Relaxed point defects in Pr2SeS2 (Pnma)

Each is one defect in a periodic cell, named by the atoms that it adds and removes. Nearby atoms may have rearranged, and its site needn't be the most stable one. Unless it was free, the lattice is the bulk crystal's, which may come from another functional.

One S vacancy (Pr32S31Se16, charge +2), loosely relaxed in r2SCAN+rVV10:
79
Lattice="7.6795 -8.1768 0 7.6795 8.1768 0 0 0 15.9714" pbc="T T T"
Pr 5.816 -5.14 0.682
Pr 13.497 -1.002 0.682
Pr 5.622 -1.157 0.763
Pr 5.62 3.19 0.765
S 8.532 -0.928 0.954
S 8.531 2.964 0.954
S 8.695 -5.109 1.093
S 1.016 -1.033 1.093
Se 3.947 1.015 1.716
Se 3.87 -3.17 1.76
Se 11.549 -2.97 1.76
Se 11.626 1.017 1.777
Pr 8.749 -3.069 3.295
Pr 1.084 1.016 3.305
Pr 8.729 1.017 3.254
Pr 8.75 5.103 3.297
S 6.563 -5.113 3.477
S 6.534 -1.05 3.485
S 14.243 -1.028 3.477
S 6.533 3.089 3.485
S 10.388 -5.109 4.487
S 2.71 -1.033 4.486
S 10.364 -1.012 4.479
S 10.365 3.046 4.479
Pr 4.918 -3.086 4.72
Pr 4.925 1.02 4.72
Pr 12.605 1.02 4.71
Pr 4.917 5.124 4.72
Se 7.715 -7.158 6.226
Se 7.725 -3.075 6.222
Se 7.704 1.019 6.219
Se 7.724 5.113 6.224
S 4.795 -1.029 6.891
S 12.459 -1.007 6.883
S 12.459 3.043 6.885
S 4.795 3.065 6.894
Pr 9.569 -5.118 7.286
Pr 1.889 -1.021 7.285
Pr 9.559 -1.02 7.281
Pr 9.559 3.056 7.281
Pr 5.773 -3.088 8.652
Pr 5.779 1.016 8.677
Pr 13.446 1.016 8.696
Pr 5.771 5.126 8.655
S 10.542 -3.057 9.081
S 2.892 1.018 9.09
S 10.506 1.018 9.13
S 10.542 5.095 9.081
Se 7.637 -5.124 9.736
Se 7.64 7.16 9.736
Se 7.627 -1.038 9.754
Se 7.625 3.074 9.75
Pr 10.447 -5.127 11.235
Pr 2.768 -1.014 11.237
Pr 10.4 -1.018 11.288
Pr 10.4 3.054 11.285
S 4.945 -3.137 11.432
S 4.947 5.17 11.433
S 5 1.019 11.506
S 12.618 1.018 11.485
S 8.84 -3.108 12.488
S 1.168 1.018 12.489
S 8.84 5.141 12.488
Pr 6.566 -1.166 12.566
Pr 6.57 3.201 12.565
Pr 6.621 -5.145 12.663
Pr 14.3 -0.995 12.662
S 8.572 1.013 12.814
Se 11.537 -1.082 14.192
Se 3.906 -0.986 14.239
Se 3.906 3.022 14.237
Se 11.535 3.118 14.19
S 6.757 -7.159 14.861
S 6.729 -3.079 14.854
S 6.729 5.11 14.854
Pr 9.615 -3.06 15.268
Pr 1.98 1.018 15.279
Pr 9.928 1.018 15.34
Pr 9.616 5.094 15.268

One Se vacancy (Pr32S32Se15, charge +2), relaxed in r2SCAN+rVV10:
79
Lattice="7.6795 -8.1768 0 7.6795 8.1768 0 0 0 15.9714" pbc="T T T"
Pr 5.723 -5.112 0.705
Pr 5.734 -1.024 0.685
Pr 13.403 -1.019 0.705
Pr 5.733 3.07 0.686
S 8.64 -5.091 1.062
S 8.625 -1.03 1.107
S 8.627 3.076 1.106
S 8.638 7.139 1.064
Se 3.88 1.023 1.736
Se 11.524 1.023 1.743
Se 3.888 -3.062 1.789
Se 11.566 -3.068 1.79
Pr 1.115 1.022 3.083
Pr 8.764 -3.082 3.283
Pr 8.711 1.022 3.268
Pr 8.763 5.127 3.283
S 6.526 -1.037 3.489
S 6.527 3.087 3.489
S 6.583 -5.206 3.556
S 14.262 -0.923 3.558
S 10.354 -1.039 4.507
S 10.354 3.086 4.506
S 10.296 -5.209 4.563
S 2.618 -0.923 4.564
Pr 12.454 1.026 4.614
Pr 4.937 -3.079 4.689
Pr 4.891 1.026 4.697
Pr 4.937 5.132 4.689
Se 7.757 -3.108 6.238
Se 7.725 1.025 6.223
Se 7.757 5.155 6.237
S 4.841 -1.063 6.874
S 12.57 -0.912 6.864
S 12.571 2.959 6.862
S 4.84 3.111 6.872
Pr 9.579 -0.993 7.288
Pr 9.58 3.042 7.288
Pr 9.69 -5.002 7.38
Pr 2.009 -1.126 7.38
Pr 5.831 -3.093 8.669
Pr 5.808 1.026 8.665
Pr 5.831 5.137 8.67
Pr 13.321 1.026 8.811
S 2.878 1.023 9.021
S 2.917 -3.096 9.068
S 10.597 -3.03 9.069
S 10.493 1.023 9.131
Se 7.66 -5.178 9.673
Se 7.633 -1.032 9.732
Se 7.638 3.08 9.735
Se 7.656 7.226 9.67
Pr 10.454 -5.113 11.291
Pr 2.768 -1.019 11.293
Pr 10.415 -1.019 11.311
Pr 10.421 3.065 11.309
S 4.962 1.021 11.439
S 4.982 -3.081 11.452
S 12.623 1.02 11.528
S 4.983 5.136 11.453
S 8.802 -3.086 12.47
S 1.128 1.026 12.462
S 8.794 1.026 12.498
S 8.802 5.125 12.47
Pr 6.594 -5.103 12.705
Pr 6.589 -1.024 12.686
Pr 14.281 -1.025 12.707
Pr 6.581 3.073 12.685
Se 3.797 -1.038 14.201
Se 11.475 -1.014 14.233
Se 3.79 3.086 14.203
Se 11.469 3.06 14.235
S 6.72 -7.153 14.883
S 6.708 -3.072 14.871
S 6.696 1.024 14.869
S 6.709 5.116 14.872
Pr 1.959 1.021 15.224
Pr 9.615 -3.047 15.265
Pr 9.595 1.021 15.286
Pr 9.617 5.1 15.265

One Pr vacancy (Pr31S32Se16, charge -3), relaxed in r2SCAN+rVV10:
79
Lattice="7.6795 -8.1768 0 7.6795 8.1768 0 0 0 15.9714" pbc="T T T"
Pr 5.78 -5.102 0.736
Pr 5.737 -1.01 0.711
Pr 13.459 -1.033 0.736
Pr 5.737 3.053 0.711
S 8.627 -5.003 1.029
S 8.626 7.046 1.029
S 8.646 -1.008 1.094
S 8.647 3.051 1.093
Se 3.886 -3.061 1.701
Se 11.565 -3.073 1.7
Se 3.932 1.021 1.723
Se 11.593 1.02 1.742
Pr 8.761 -3.178 3.283
Pr 8.761 1.019 3.308
Pr 8.76 5.216 3.283
S 6.49 -4.994 3.487
S 14.167 -1.141 3.486
S 6.538 -0.999 3.498
S 6.539 3.041 3.498
S 10.409 -5.035 4.529
S 2.728 -1.1 4.528
S 10.381 -1.017 4.487
S 10.38 3.057 4.489
Pr 4.791 1.023 4.634
Pr 12.758 1.023 4.627
Pr 4.884 -3.036 4.697
Pr 4.884 5.079 4.696
Se 7.731 1.022 6.246
Se 7.711 -7.156 6.315
Se 7.718 -3.051 6.267
Se 7.717 5.092 6.267
S 4.802 -5.103 6.891
S 4.808 -0.994 6.918
S 12.48 -1.033 6.888
S 4.81 3.036 6.921
Pr 9.565 -5.122 7.253
Pr 1.885 -1.013 7.254
Pr 9.592 -1.019 7.263
Pr 9.592 3.061 7.264
Pr 5.778 -3.057 8.664
Pr 5.775 1.018 8.672
Pr 13.491 1.018 8.653
Pr 5.778 5.105 8.665
S 2.877 -3.064 9.082
S 10.556 -3.07 9.082
S 2.869 1.021 9.105
S 10.569 1.021 9.081
Se 7.643 -1.02 9.75
Se 7.637 3.062 9.747
Se 7.626 -5.096 9.772
Se 7.631 7.14 9.775
Pr 10.428 -5.121 11.28
Pr 2.752 -1.015 11.281
Pr 10.449 -1.023 11.263
Pr 10.446 3.064 11.262
S 4.974 -3.064 11.462
S 4.977 1.023 11.466
S 12.666 1.023 11.466
S 4.973 5.106 11.462
S 8.818 -3.057 12.474
S 1.14 1.019 12.541
S 8.828 1.021 12.484
S 8.818 5.1 12.474
Pr 6.605 -5.112 12.708
Pr 6.591 -1.02 12.693
Pr 14.282 -1.02 12.707
Pr 6.591 3.066 12.692
Se 3.775 -0.996 14.21
Se 11.49 -1.013 14.198
Se 3.774 3.04 14.21
Se 11.49 3.056 14.198
S 6.698 -3.039 14.834
S 6.734 1.021 14.847
S 6.697 5.081 14.833
S 14.389 1.021 14.888
Pr 9.608 -3.059 15.268
Pr 9.633 1.021 15.287
Pr 9.607 5.106 15.268
Pr 1.901 1.021 15.447

One interstitial S atom (Pr32S33Se16, charge -2), relaxed in r2SCAN+rVV10:
81
Lattice="7.6795 -8.1768 0 7.6795 8.1768 0 0 0 15.9714" pbc="T T T"
Pr 5.713 -5.133 0.697
Pr 5.714 -1.001 0.696
Pr 13.381 -1.013 0.706
Pr 5.704 3.057 0.707
S 1.018 -0.94 1.046
S 8.697 2.985 1.045
S 8.582 -5.127 1.073
S 8.581 -1.006 1.073
Se 3.914 -3.067 1.747
Se 11.295 -3.068 1.694
Se 3.857 1.005 1.74
Se 11.534 1.039 1.741
S 6.582 5.113 2.161
Pr 8.719 -3.068 3.278
Pr 8.757 0.965 3.267
Pr 1.076 1.075 3.268
Pr 8.948 5.108 3.3
S 6.53 -5.049 3.504
S 6.53 -1.083 3.504
S 14.232 -0.576 3.537
S 6.554 2.622 3.536
Pr 5.033 5.111 4.431
S 10.401 -5.077 4.508
S 10.402 -1.058 4.508
S 2.715 -0.986 4.535
S 10.394 3.027 4.535
Pr 4.934 -3.066 4.741
Pr 4.877 0.962 4.766
Pr 12.556 1.083 4.768
Se 7.739 5.109 6.172
Se 7.761 -7.105 6.311
Se 7.729 -3.068 6.274
Se 7.761 0.972 6.31
S 4.799 -5.085 6.944
S 4.799 -1.049 6.943
S 12.51 -1.011 6.881
S 4.831 3.053 6.88
Pr 9.62 -5.09 7.283
Pr 1.885 -1.018 7.305
Pr 9.619 -1.044 7.283
Pr 9.564 3.061 7.306
Pr 5.769 5.109 8.615
Pr 5.801 -3.068 8.712
Pr 5.801 1.028 8.683
Pr 13.481 1.015 8.685
S 2.88 -3.066 9.097
S 10.566 -3.067 9.089
S 2.894 1.025 9.089
S 10.573 1.018 9.088
Se 7.637 3.087 9.735
Se 7.635 7.133 9.735
Se 7.649 -5.115 9.759
Se 7.648 -1.02 9.76
Pr 10.445 -5.113 11.272
Pr 2.765 -1.026 11.273
Pr 10.442 -1.023 11.272
Pr 10.447 3.067 11.272
S 4.985 5.112 11.425
S 4.979 -3.064 11.476
S 4.981 1.023 11.468
S 12.66 1.02 11.469
S 8.798 -3.068 12.467
S 1.14 1.012 12.466
S 8.819 1.032 12.466
S 8.834 5.109 12.478
Pr 6.596 -5.116 12.693
Pr 6.6 -1.015 12.694
Pr 14.282 -1.034 12.686
Pr 6.6 3.079 12.686
Se 3.786 -1.039 14.202
Se 11.461 -1.045 14.185
Se 3.779 3.089 14.187
Se 11.462 3.083 14.203
S 6.712 -7.142 14.84
S 6.711 1.01 14.839
S 6.692 5.11 14.78
S 6.685 -3.068 14.863
Pr 9.57 -3.065 15.269
Pr 1.941 1.028 15.265
Pr 9.62 1.015 15.265
Pr 9.565 5.112 15.309

One interstitial Se atom (Pr32S32Se17, charge -2), loosely relaxed in r2SCAN+rVV10:
81
Lattice="7.6795 -8.1768 0 7.6795 8.1768 0 0 0 15.9714" pbc="T T T"
Pr 5.718 -5.13 0.696
Pr 5.718 -1.004 0.695
Pr 13.348 -0.974 0.668
Pr 5.674 3.018 0.674
S 1.015 -0.926 1.033
S 8.693 2.969 1.034
S 8.583 -5.126 1.068
S 8.584 -1.007 1.067
Se 3.923 -3.067 1.749
Se 11.293 -3.069 1.69
Se 3.847 0.986 1.736
Se 11.524 1.058 1.735
Se 6.617 5.117 2.173
Pr 8.722 -3.069 3.271
Pr 8.75 0.963 3.26
Pr 1.069 1.079 3.258
Pr 9.047 5.109 3.344
S 6.538 -5.043 3.506
S 6.54 -1.089 3.506
S 14.213 -0.528 3.504
S 6.535 2.578 3.504
S 10.4 -5.077 4.511
S 10.398 -1.06 4.512
Pr 4.997 5.111 4.486
S 2.727 -0.966 4.552
S 10.408 3.009 4.552
Pr 4.966 -3.066 4.759
Pr 4.876 0.961 4.778
Pr 12.554 1.082 4.783
Se 7.748 5.111 6.163
Se 7.758 -7.112 6.312
Se 7.733 -3.067 6.278
Se 7.758 0.978 6.31
S 12.51 -1.016 6.886
S 4.832 3.057 6.884
S 4.803 -5.079 6.959
S 4.802 -1.053 6.957
Pr 9.616 -5.095 7.282
Pr 1.886 -1.017 7.315
Pr 9.615 -1.04 7.283
Pr 9.566 3.061 7.315
Pr 5.773 5.109 8.622
Pr 5.801 -3.066 8.722
Pr 5.803 1.027 8.686
Pr 13.481 1.014 8.689
S 2.878 -3.066 9.104
S 10.566 -3.068 9.086
S 2.895 1.027 9.09
S 10.573 1.017 9.089
Se 7.639 3.087 9.738
Se 7.639 7.132 9.738
Se 7.649 -5.116 9.76
Se 7.65 -1.018 9.76
Pr 10.44 -5.112 11.269
Pr 2.769 -1.026 11.278
Pr 10.439 -1.024 11.269
Pr 10.447 3.067 11.278
S 4.984 5.11 11.418
S 4.979 -3.066 11.479
S 4.98 1.025 11.466
S 12.658 1.02 11.467
S 8.792 -3.068 12.465
S 1.137 1.008 12.46
S 8.816 1.033 12.46
S 8.833 5.11 12.478
Pr 6.595 -5.116 12.691
Pr 6.597 -1.015 12.691
Pr 14.281 -1.038 12.68
Pr 6.602 3.081 12.68
Se 3.782 -1.046 14.204
Se 11.456 -1.044 14.175
Se 3.776 3.087 14.175
Se 11.459 3.091 14.203
S 6.709 -7.132 14.828
S 6.709 1 14.827
S 6.679 5.11 14.769
S 6.685 -3.068 14.861
Pr 9.569 -3.067 15.268
Pr 1.94 1.025 15.259
Pr 9.619 1.02 15.258
Pr 9.549 5.112 15.316

One interstitial Se atom (Pr32S32Se17, charge -1, atomic moments summing to 0.7 μB), loosely relaxed in r2SCAN+rVV10:
81
Lattice="7.6795 -8.1768 0 7.6795 8.1768 0 0 0 15.9714" pbc="T T T"
Pr 13.349 -1.023 0.647
Pr 5.672 3.064 0.648
Pr 5.729 -5.146 0.681
Pr 5.729 -0.991 0.68
S 0.998 -0.987 1.05
S 8.677 3.029 1.047
S 8.59 -5.136 1.06
S 8.589 -0.999 1.06
Se 3.968 -3.068 1.742
Se 11.3 -3.068 1.675
Se 3.852 1.007 1.729
Se 11.529 1.035 1.728
Se 6.576 5.112 2.468
Pr 8.721 -3.068 3.249
Pr 8.767 0.968 3.245
Pr 1.087 1.074 3.247
Pr 9.146 5.109 3.34
S 14.221 -0.604 3.444
S 6.545 2.654 3.445
S 6.549 -5.064 3.493
S 6.55 -1.067 3.493
S 10.385 -5.083 4.516
S 10.385 -1.052 4.516
S 2.761 -0.947 4.546
S 10.44 2.99 4.546
Pr 4.879 5.112 4.68
Pr 5.004 -3.066 4.763
Pr 4.898 0.972 4.753
Pr 12.576 1.075 4.756
Se 7.751 5.111 6.163
Se 7.74 -7.136 6.271
Se 7.734 -3.067 6.266
Se 7.742 1.004 6.269
S 4.807 -5.087 6.945
S 4.807 -1.046 6.944
S 12.495 -1.024 6.891
S 4.814 3.068 6.889
Pr 9.588 -5.111 7.293
Pr 1.889 -1.021 7.31
Pr 9.587 -1.023 7.293
Pr 9.569 3.066 7.311
Pr 5.794 -3.068 8.717
Pr 5.795 1.026 8.679
Pr 13.474 1.02 8.683
Pr 5.783 5.108 8.659
S 10.561 -3.066 9.08
S 2.888 1.022 9.085
S 10.567 1.021 9.083
S 10.555 5.112 9.099
Se 7.643 -5.12 9.75
Se 7.64 -1.013 9.749
Se 7.639 3.076 9.735
Se 7.635 7.143 9.733
Pr 10.436 -5.114 11.265
Pr 2.761 -1.023 11.277
Pr 10.432 -1.021 11.264
Pr 10.445 3.064 11.275
S 4.973 5.112 11.436
S 4.973 -3.063 11.476
S 4.978 1.022 11.46
S 12.657 1.019 11.462
S 8.79 -3.068 12.454
S 1.129 1.015 12.467
S 8.809 1.031 12.465
S 8.826 5.107 12.482
Pr 6.593 -5.113 12.686
Pr 6.597 -1.018 12.687
Pr 14.28 -1.033 12.674
Pr 6.595 3.078 12.671
Se 3.793 -1.036 14.199
Se 11.453 -1.04 14.176
Se 3.77 3.08 14.178
Se 11.469 3.081 14.2
S 6.705 1.033 14.836
S 14.384 1.01 14.837
S 6.687 5.109 14.803
S 6.687 -3.068 14.861
Pr 9.568 -3.066 15.254
Pr 1.935 1.008 15.261
Pr 9.615 1.032 15.26
Pr 9.581 5.113 15.293

One interstitial Pr atom (Pr33S32Se16, charge +3), loosely relaxed in r2SCAN+rVV10:
81
Lattice="7.6795 -8.1768 0 7.6795 8.1768 0 0 0 15.9714" pbc="T T T"
Pr 13.957 -1.023 0.433
Pr 5.829 -5.025 0.621
Pr 5.829 2.985 0.621
Pr 5.702 -1.025 0.702
S 8.635 -5.158 1.117
S 1.207 -1.021 1.127
S 8.628 -1.021 1.121
S 8.634 3.118 1.116
Se 3.921 -3.039 1.768
Se 3.924 0.995 1.765
Se 11.469 -3.666 1.864
Se 11.467 1.629 1.867
Pr 11.189 -1.019 1.962
S 13.976 -1.021 3.305
Pr 1.069 1.021 3.31
Pr 8.745 5.11 3.31
Pr 8.603 -3.215 3.407
Pr 8.608 1.171 3.407
S 6.513 -5.126 3.493
S 6.538 -1.019 3.5
S 6.514 3.079 3.494
S 2.665 -1.024 4.514
S 10.314 -1.024 4.507
S 10.342 -5.166 4.58
S 10.344 3.127 4.579
Pr 4.883 -3.031 4.734
Pr 4.879 0.99 4.733
Pr 12.606 1.125 4.844
Pr 4.929 5.011 4.843
Se 7.684 -7.183 6.222
Se 7.685 5.141 6.223
Se 7.712 -3.07 6.265
Se 7.709 1.027 6.262
S 4.787 -5.091 6.933
S 4.792 -1.022 6.89
S 12.435 -1.023 6.885
S 4.788 3.047 6.933
Pr 9.548 -5.135 7.343
Pr 1.892 -1.02 7.307
Pr 9.547 3.091 7.342
Pr 9.54 -1.02 7.369
Pr 5.787 -3.056 8.695
Pr 5.786 1.012 8.695
Pr 13.464 1.015 8.71
Pr 5.783 5.119 8.71
S 2.887 -3.055 9.089
S 10.565 -3.07 9.1
S 2.887 1.012 9.09
S 10.566 1.028 9.099
Se 7.634 -5.116 9.747
Se 7.661 -1.023 9.748
Se 7.634 3.074 9.745
Se 7.656 7.154 9.723
Pr 10.466 -1.022 11.248
Pr 10.477 -5.118 11.258
Pr 2.809 -1.022 11.25
Pr 10.477 3.073 11.257
S 5.002 -3.067 11.469
S 5.002 1.028 11.468
S 12.667 0.977 11.514
S 4.988 5.159 11.514
S 8.862 -3.055 12.472
S 1.205 1.029 12.471
S 8.863 1.013 12.473
S 8.883 5.104 12.469
Pr 6.641 -5.098 12.623
Pr 14.388 -1.019 12.577
Pr 6.641 3.057 12.622
Pr 6.636 -1.02 12.659
Se 3.859 -1.02 14.194
Se 11.54 3.036 14.205
Se 3.86 3.099 14.205
Se 11.508 -1.021 14.607
S 6.834 -7.114 14.812
S 6.744 -3.033 14.841
S 6.744 0.989 14.842
S 6.835 5.071 14.81
Pr 9.579 -3.164 15.222
Pr 2.07 1.03 15.248
Pr 9.58 1.121 15.222
Pr 9.75 5.106 15.247

S in place of one Pr atom (Pr31S33Se16, charge +1), loosely relaxed in r2SCAN+rVV10:
80
Lattice="7.6795 -8.1768 0 7.6795 8.1768 0 0 0 15.9714" pbc="T T T"
Pr 5.747 -5.123 0.708
Pr 5.731 -1.022 0.742
Pr 13.427 -1.012 0.707
Pr 5.728 3.063 0.74
S 8.652 -5.112 1.087
S 0.972 -1.022 1.086
S 8.641 -1.035 1.089
S 8.641 3.077 1.088
Se 3.883 -3.069 1.733
Se 11.563 -3.065 1.733
Se 3.891 1.019 1.762
Se 11.567 1.02 1.75
Pr 8.745 -3.076 3.294
Pr 1.097 1.019 3.289
Pr 8.746 1.02 3.309
Pr 8.743 5.117 3.293
S 6.548 -5.105 3.486
S 6.541 -1.01 3.494
S 14.227 -1.029 3.485
S 6.541 3.049 3.493
S 10.363 -5.118 4.501
S 2.683 -1.019 4.499
S 10.401 -1.038 4.462
S 10.399 3.079 4.46
Pr 4.906 -3.033 4.706
Pr 12.617 1.02 4.68
Pr 4.905 5.074 4.705
Pr 4.925 1.02 4.845
Se 7.721 -7.158 6.241
Se 7.715 -3.056 6.26
Se 7.705 1.022 6.251
Se 7.717 5.094 6.26
S 4.745 -1.077 6.893
S 12.473 -1.005 6.878
S 12.473 3.043 6.877
S 4.746 3.112 6.894
Pr 9.577 -0.982 7.184
Pr 9.579 3.021 7.186
Pr 9.566 -5.117 7.301
Pr 1.888 -1.022 7.301
Pr 5.626 -3.045 8.606
Pr 5.624 5.082 8.605
Pr 13.477 1.019 8.673
S 10.413 -2.95 9.111
S 2.821 1.018 9.131
S 10.533 1.019 9.098
S 10.415 4.99 9.112
S 6.272 1.021 9.501
Se 7.576 -5.015 9.738
Se 7.573 7.053 9.737
Se 7.544 -0.865 9.767
Se 7.541 2.905 9.767
Pr 10.379 -5.091 11.196
Pr 2.697 -1.05 11.198
Pr 10.503 -0.991 11.313
Pr 10.51 3.026 11.312
S 4.972 -3.016 11.444
S 5.179 1.016 11.355
S 4.968 5.059 11.445
S 12.688 1.018 11.468
S 8.803 -3.021 12.459
S 1.139 1.022 12.475
S 8.818 1.023 12.511
S 8.806 5.054 12.46
Pr 6.602 -5.108 12.686
Pr 14.286 -1.027 12.686
Pr 6.634 -1.087 12.831
Pr 6.631 3.129 12.829
Se 3.811 -0.977 14.129
Se 3.809 3.023 14.133
Se 11.498 -1.026 14.213
Se 11.495 3.067 14.215
S 6.724 -7.157 14.861
S 6.736 -3.085 14.894
S 6.715 1.02 14.898
S 6.736 5.124 14.894
Pr 9.652 -3.08 15.284
Pr 1.939 1.022 15.286
Pr 9.641 1.019 15.312
Pr 9.651 5.122 15.286

S in place of one Pr atom (Pr31S33Se16, charge -1), loosely relaxed in r2SCAN+rVV10:
80
Lattice="7.6795 -8.1768 0 7.6795 8.1768 0 0 0 15.9714" pbc="T T T"
Pr 5.74 -5.116 0.702
Pr 5.739 -1.017 0.706
Pr 13.432 -1.026 0.692
Pr 5.753 3.065 0.679
S 8.646 -5.116 1.085
S 0.971 -1.022 1.091
S 8.647 -1.031 1.088
S 8.649 3.063 1.094
Se 11.574 -3.072 1.73
Se 3.895 -3.065 1.752
Se 3.906 1.032 1.755
Se 11.58 1.015 1.763
Pr 8.745 -3.06 3.287
Pr 1.096 1.024 3.284
Pr 8.764 1.028 3.322
Pr 8.755 5.109 3.295
S 6.545 -5.104 3.489
S 6.537 -1.013 3.478
S 14.227 -1.005 3.485
S 6.54 3.084 3.462
S 10.36 -5.102 4.467
S 2.696 -1.016 4.475
S 10.403 -1.042 4.488
S 10.399 3.093 4.507
Pr 4.912 -3.041 4.726
Pr 12.607 1.035 4.727
Pr 4.909 5.103 4.727
Pr 4.955 1.055 4.821
Se 7.75 -7.127 6.241
Se 7.722 -3.04 6.242
Se 7.741 1.031 6.172
Se 7.732 5.114 6.232
S 4.787 -5.089 6.92
S 4.753 -1.014 6.857
S 12.486 -1.018 6.903
S 4.752 3.137 6.853
Pr 9.555 -0.969 7.248
Pr 9.597 -5.053 7.265
Pr 1.892 -1.029 7.265
Pr 9.521 3.037 7.313
Pr 5.719 -2.926 8.704
Pr 13.472 1.028 8.674
Pr 5.803 4.979 8.693
S 10.504 -2.996 9.104
S 10.562 1.008 9.095
S 2.899 1.052 9.122
S 10.534 5.115 9.085
S 5.192 0.25 9.437
Se 7.637 -5.07 9.726
Se 7.637 7.147 9.722
Se 7.513 -0.882 9.794
Se 7.661 3.01 9.797
Pr 10.408 -5.067 11.246
Pr 2.81 -1.041 11.208
Pr 10.414 3.075 11.243
Pr 10.472 -0.988 11.276
S 4.975 -3.09 11.5
S 4.975 0.993 11.451
S 12.669 1.025 11.469
S 4.98 5.119 11.47
S 8.826 -3.043 12.491
S 1.158 1.027 12.483
S 8.841 1.011 12.52
S 8.851 5.151 12.512
Pr 6.689 3.128 12.63
Pr 6.606 -5.128 12.683
Pr 6.642 -1.074 12.744
Pr 14.313 -1.009 12.67
Se 3.819 -1.021 14.216
Se 11.495 -1.024 14.218
Se 3.824 3.031 14.152
Se 11.485 3.058 14.227
S 6.722 1.023 14.847
S 6.734 -7.158 14.871
S 6.743 -3.085 14.885
S 6.739 5.114 14.863
Pr 9.654 -3.08 15.284
Pr 1.961 1.015 15.279
Pr 9.636 1.02 15.295
Pr 9.644 5.109 15.293

S in place of one Pr atom (Pr31S33Se16, charge -3), loosely relaxed in r2SCAN+rVV10:
80
Lattice="7.6795 -8.1768 0 7.6795 8.1768 0 0 0 15.9714" pbc="T T T"
Pr 5.771 -5.116 0.716
Pr 5.704 -1.005 0.653
Pr 13.463 -1.026 0.711
Pr 5.735 3.065 0.683
S 8.632 -4.986 1.021
S 8.621 -0.983 1.029
S 8.646 3.04 1.049
S 8.637 7.039 0.999
Se 3.886 -3.076 1.669
Se 11.579 -3.045 1.657
Se 3.956 1.03 1.7
Se 11.578 1.013 1.715
Pr 8.624 -3.028 3.138
Pr 8.769 5.173 3.223
Pr 8.786 1.029 3.271
S 6.534 -1.037 3.448
S 6.502 -5.027 3.467
S 14.237 -1.062 3.458
S 6.568 3.055 3.47
S 10.374 -1.039 4.447
S 10.43 -4.574 4.528
S 2.749 -1.266 4.532
S 10.384 3.034 4.467
Pr 4.909 0.973 4.632
Pr 12.727 1.028 4.638
Pr 4.892 -3.096 4.706
S 2.238 1.614 4.695
Pr 5.044 5.177 4.706
Se 7.665 -3.094 6.246
Se 7.75 0.996 6.218
Se 7.719 5.086 6.257
Se 7.493 -7.276 6.473
S 12.42 -1.063 6.9
S 4.815 -1.012 6.908
S 4.803 3.018 6.884
S 12.436 3.048 6.902
Pr 9.488 -5.215 7.213
Pr 9.558 -1.086 7.231
Pr 1.885 -1.006 7.227
Pr 9.571 3.045 7.253
Pr 5.755 -3.078 8.653
Pr 5.755 1.007 8.651
Pr 13.39 0.992 8.722
Pr 5.744 5.077 8.654
S 10.52 -3.129 9.054
S 2.847 1 9.091
S 10.501 0.986 9.077
S 10.529 5.112 9.059
Se 7.616 -1.042 9.729
Se 7.618 3.048 9.725
Se 7.595 -5.127 9.761
Se 7.594 7.119 9.78
Pr 10.418 -1.05 11.235
Pr 10.422 3.049 11.243
Pr 10.405 -5.141 11.252
Pr 2.724 -1.029 11.256
S 4.948 -3.077 11.446
S 4.958 1.009 11.442
S 4.942 5.091 11.445
S 12.612 1.008 11.507
S 8.8 -3.075 12.449
S 1.123 1.006 12.531
S 8.807 1.005 12.452
S 8.803 5.079 12.45
Pr 6.587 -5.122 12.69
Pr 6.573 -1.032 12.664
Pr 14.265 -1.035 12.686
Pr 6.571 3.055 12.665
Se 3.76 -0.996 14.184
Se 11.48 -1.019 14.175
Se 3.766 3.027 14.186
Se 11.482 3.057 14.177
S 6.694 -3.05 14.812
S 6.72 1.026 14.812
S 6.691 5.081 14.807
S 14.387 1.024 14.875
Pr 9.618 -3.067 15.226
Pr 9.628 1.024 15.236
Pr 9.6 5.099 15.234
Pr 1.895 1.024 15.434

S in place of one Pr atom (Pr31S33Se16, charge -2, atomic moments summing to 0.7 μB), loosely relaxed in r2SCAN+rVV10:
80
Lattice="7.6795 -8.1768 0 7.6795 8.1768 0 0 0 15.9714" pbc="T T T"
Pr 5.761 -5.117 0.71
Pr 5.685 -0.998 0.657
Pr 13.454 -1.034 0.712
Pr 5.72 3.055 0.692
S 8.618 -4.978 1.015
S 8.608 -0.976 1.027
S 8.624 7.038 1.012
S 8.632 3.043 1.061
Se 3.88 -3.079 1.674
Se 11.558 -3.062 1.695
Se 3.924 1.031 1.738
Se 11.562 1.008 1.707
Pr 8.606 -3.012 3.119
Pr 8.753 5.163 3.226
Pr 8.766 1.03 3.265
S 6.507 -5.041 3.466
S 14.211 -1.09 3.464
S 6.522 -1.029 3.458
S 6.54 3.04 3.485
S 10.333 -4.694 4.481
S 2.755 -1.289 4.541
S 10.361 -1.05 4.454
S 10.378 3.023 4.468
Pr 12.685 1.023 4.585
Pr 4.901 -3.113 4.699
Pr 4.888 0.949 4.651
S 2.099 1.524 4.703
Pr 4.994 5.16 4.682
Se 7.703 -3.106 6.24
Se 7.732 0.998 6.218
Se 7.597 -7.252 6.335
Se 7.716 5.086 6.25
S 4.836 -1.019 6.908
S 12.476 -1.011 6.877
S 4.779 3.029 6.865
S 12.465 3.033 6.888
Pr 9.571 -1.061 7.232
Pr 9.575 3.045 7.248
Pr 9.546 -5.166 7.309
Pr 1.936 -1.05 7.251
Pr 5.775 5.092 8.646
Pr 5.78 -3.079 8.651
Pr 5.771 1.016 8.66
Pr 13.404 1.015 8.715
S 10.552 -3.093 9.056
S 2.862 0.994 9.095
S 10.524 0.997 9.074
S 10.55 5.097 9.062
Se 7.629 -1.034 9.725
Se 7.629 3.056 9.719
Se 7.613 7.153 9.741
Se 7.622 -5.132 9.752
Pr 10.428 -1.038 11.247
Pr 10.425 -5.134 11.285
Pr 2.738 -1.027 11.273
Pr 10.428 3.058 11.252
S 4.963 -3.073 11.443
S 4.964 1.018 11.446
S 4.961 5.103 11.442
S 12.637 1.02 11.477
S 8.803 -3.07 12.446
S 8.799 5.095 12.448
S 1.129 1.012 12.533
S 8.806 1.013 12.451
Pr 6.595 -5.114 12.701
Pr 6.576 -1.025 12.67
Pr 14.272 -1.028 12.691
Pr 6.576 3.062 12.674
Se 3.756 -0.99 14.195
Se 11.48 -1.012 14.178
Se 3.764 3.03 14.2
Se 11.482 3.061 14.175
S 6.687 -3.041 14.815
S 6.712 1.03 14.818
S 6.683 5.08 14.816
S 14.378 1.018 14.875
Pr 9.609 -3.062 15.224
Pr 9.62 1.035 15.234
Pr 9.595 5.103 15.241
Pr 1.883 1.025 15.444
